Relaxed structures from a DFT study of a free-standing (001) film of 6 cation layers cut from polar orthorhombic (Pca21) Hf0.5Zr0.5O2; polar axis c, Hf and Zr in alternate planes, 1×2 cell, with 2 × (OH⁻ added on the positive face and H⁺ added on the negative face), doped with 2 N for O and 1 O vacancy per 53 Å² cell

They can include metastable forms, forms that only their symmetry keeps from distorting, and reference structures, such as a clean host or a free molecule. Many lattices were held, and may come from another functional. Learned potentials proposed many of the starting structures, and made any amorphous part.

A film (4 H, 12 Hf, 2 N, 47 O and 12 Zr atoms), relaxed in r2SCAN+rVV10:
77
Lattice="5.0381 0 0 -0.0032 10.4978 0 0 0 30.9" pbc="T T F"
H 2.359 1.184 6.98
H 3.463 5.119 7.762
O 2.432 1.214 7.939
O 2.72 4.493 7.859
O 5.032 9.418 8.25
O 0.232 3.433 8.352
O 4.824 6.38 8.486
Zr 3.594 2.687 9.038
Hf 1.127 5.066 9.085
Hf 1.135 0.105 9.367
Zr 4.103 8.076 9.41
O 2.337 6.52 10.2
N 2.551 9.279 10.151
O 2.415 1.426 10.403
N 4.898 1.557 10.393
O 2.589 3.903 10.359
O 0.199 4.447 10.901
O 0.111 9.465 10.859
O 4.691 7.09 11.164
Hf 3.624 0.196 11.515
Zr 1.216 2.701 11.561
Hf 3.571 5.386 11.587
Zr 1.474 8.011 11.571
O 2.274 6.536 12.843
O 2.739 9.201 12.838
O 2.293 1.295 12.864
O 2.698 3.947 12.875
O 4.721 0.663 13.313
O 0.34 3.237 13.45
O 4.625 5.826 13.5
O 0.417 8.502 13.543
Zr 3.657 2.385 14.11
Hf 1.317 5.003 14.126
Zr 3.716 7.635 14.095
Hf 1.337 10.264 14.121
O 2.319 1.144 15.39
O 2.714 3.797 15.435
O 2.292 6.408 15.375
O 2.727 9.061 15.385
O 4.67 1.831 15.923
O 0.347 4.503 15.964
O 4.629 7.125 15.987
O 0.356 9.776 16.014
Zr 1.317 2.698 16.63
Hf 3.667 5.353 16.633
Zr 1.332 7.976 16.609
Hf 3.658 0.118 16.67
O 2.304 1.332 17.931
O 2.31 6.571 17.9
O 2.695 9.207 17.915
O 2.742 3.979 18.055
O 0.332 3.198 18.367
O 4.702 5.924 18.415
O 0.336 8.506 18.525
O 4.62 0.674 18.557
Hf 1.287 4.984 19.144
Zr 3.676 7.609 19.14
Hf 1.289 10.29 19.133
Zr 3.695 2.452 19.318
O 2.221 1.087 20.428
O 2.262 6.398 20.428
O 2.618 9.018 20.38
O 4.91 4.22 20.479
O 2.398 3.818 20.799
O 0.155 9.61 21.131
O 4.542 1.732 21.201
O 4.673 6.938 21.18
Hf 3.688 5.272 21.713
Zr 1.413 7.983 21.682
Hf 3.384 10.487 21.674
Zr 0.875 2.931 21.916
O 2.455 9.208 22.906
O 2.217 1.58 22.977
O 4.79 4.15 23.005
O 2.238 6.281 22.966
H 2.079 1.272 23.878
H 2.299 6.379 23.92

A film (4 H, 12 Hf, 2 N, 47 O and 12 Zr atoms), relaxed in r2SCAN+rVV10:
77
Lattice="5.0381 0 0 -0.0032 10.4978 0 0 0 30.6" pbc="T T F"
H 4.811 6.221 6.983
H 3.427 0.081 7.377
O 2.673 0.681 7.559
O 2.471 3.91 7.66
O 4.828 9.324 7.818
N 4.968 6.284 7.99
O 0.128 1.78 8.182
Hf 1.035 0.086 8.692
Zr 3.377 2.468 8.667
Hf 1.43 5.147 8.853
Zr 4.091 7.872 9.063
N 2.474 6.593 9.845
O 2.587 9.3 9.802
O 2.168 1.332 10.041
O 2.69 3.85 10.158
O 0.265 4.462 10.43
O 0.142 9.638 10.43
O 4.557 1.895 10.754
O 4.81 7.096 10.796
Hf 3.581 0.207 11.242
Zr 1.516 8.041 11.204
Zr 1.261 2.789 11.326
Hf 3.642 5.379 11.265
O 2.333 6.592 12.518
O 2.746 9.231 12.486
O 2.25 1.313 12.564
O 2.691 3.996 12.609
O 4.645 0.609 13.133
O 0.36 3.288 13.196
O 4.68 5.862 13.159
O 0.427 8.519 13.179
Zr 3.674 2.393 13.794
Hf 1.352 5.057 13.849
Zr 3.744 7.659 13.782
Hf 1.324 10.278 13.821
O 2.321 1.17 15.083
O 2.755 3.821 15.145
O 2.337 6.44 15.075
O 2.736 9.082 15.059
O 4.68 1.868 15.631
O 0.391 4.545 15.685
O 4.671 7.141 15.66
O 0.372 9.788 15.712
Hf 3.674 0.15 16.349
Zr 1.34 2.725 16.324
Hf 3.699 5.373 16.339
Zr 1.359 7.999 16.313
O 2.329 1.356 17.623
O 2.343 6.596 17.597
O 2.724 9.234 17.601
O 2.773 4.004 17.762
O 0.364 3.22 18.071
O 4.734 5.954 18.113
O 4.644 0.696 18.245
O 0.366 8.528 18.223
Hf 1.314 5.006 18.846
Zr 3.702 7.635 18.841
Hf 1.315 10.318 18.823
Zr 3.721 2.472 19.011
O 2.246 1.113 20.12
O 2.288 6.424 20.125
O 2.641 9.045 20.072
O 4.936 4.249 20.179
O 2.424 3.844 20.502
O 0.177 9.636 20.826
O 4.569 1.757 20.894
O 4.697 6.965 20.876
Hf 3.411 0.017 21.368
Hf 3.712 5.298 21.413
Zr 1.435 8.012 21.377
Zr 0.9 2.956 21.614
O 2.48 9.235 22.6
O 2.245 1.604 22.671
O 4.815 4.175 22.704
O 2.263 6.311 22.663
H 2.108 1.294 23.572
H 2.325 6.414 23.617

A film (4 H, 12 Hf, 2 N, 47 O and 12 Zr atoms), relaxed in r2SCAN+rVV10:
77
Lattice="5.0381 0 0 -0.0032 10.4978 0 0 0 30.8" pbc="T T F"
H 0.156 6.849 6.991
H 3.471 0.483 7.667
O 2.735 1.128 7.732
O 2.578 4.394 7.912
N 0.174 6.734 8.002
O 0.277 2.233 8.246
O 4.791 9.774 8.306
Zr 3.54 2.934 8.81
Hf 1.111 0.565 8.929
Hf 1.332 5.434 9.113
Zr 4.17 8.03 9.245
N 2.673 6.752 10.057
O 2.373 9.516 10.073
O 2.643 1.637 10.235
O 4.927 4.048 10.259
O 2.403 4.114 10.412
O 0.161 6.592 10.643
O 0.169 1.202 10.713
O 4.858 9.056 10.936
Hf 3.609 0.147 11.416
Hf 3.689 5.399 11.408
Zr 1.519 8.009 11.402
Zr 1.302 2.766 11.463
O 2.285 1.267 12.724
O 2.355 6.521 12.702
O 2.739 9.187 12.72
O 2.735 3.912 12.804
O 0.317 3.287 13.233
O 4.668 0.611 13.312
O 4.73 5.881 13.263
O 0.454 8.454 13.511
Zr 3.668 2.366 13.997
Hf 1.37 5.016 13.999
Zr 3.728 7.632 13.998
Hf 1.333 10.249 14.015
O 2.316 1.149 15.27
O 2.725 3.789 15.34
O 2.329 6.397 15.257
O 2.749 9.065 15.278
O 4.677 1.843 15.818
O 0.347 4.496 15.799
O 4.649 7.102 15.881
O 0.382 9.781 15.947
Zr 1.328 2.7 16.522
Hf 3.688 5.334 16.534
Zr 1.344 7.975 16.495
Hf 3.667 0.124 16.552
O 2.317 1.33 17.817
O 2.321 6.567 17.784
O 2.717 9.204 17.802
O 2.746 3.976 17.959
O 0.331 3.212 18.242
O 4.715 5.916 18.308
O 0.357 8.494 18.422
O 4.633 0.677 18.452
Hf 1.299 4.984 19.047
Zr 3.687 7.607 19.024
Hf 1.303 10.285 19.014
Zr 3.708 2.448 19.214
O 2.232 1.082 20.314
O 2.282 6.395 20.317
O 2.631 9.014 20.266
O 4.92 4.205 20.372
O 2.408 3.814 20.699
O 0.166 9.603 21.023
O 4.553 1.727 21.097
O 4.693 6.926 21.069
Hf 3.704 5.267 21.607
Zr 1.425 7.98 21.57
Hf 3.396 10.482 21.561
Zr 0.889 2.922 21.815
O 2.47 9.203 22.794
O 2.231 1.57 22.871
O 4.808 4.147 22.9
O 2.255 6.278 22.855
H 2.088 1.249 23.766
H 2.316 6.379 23.809
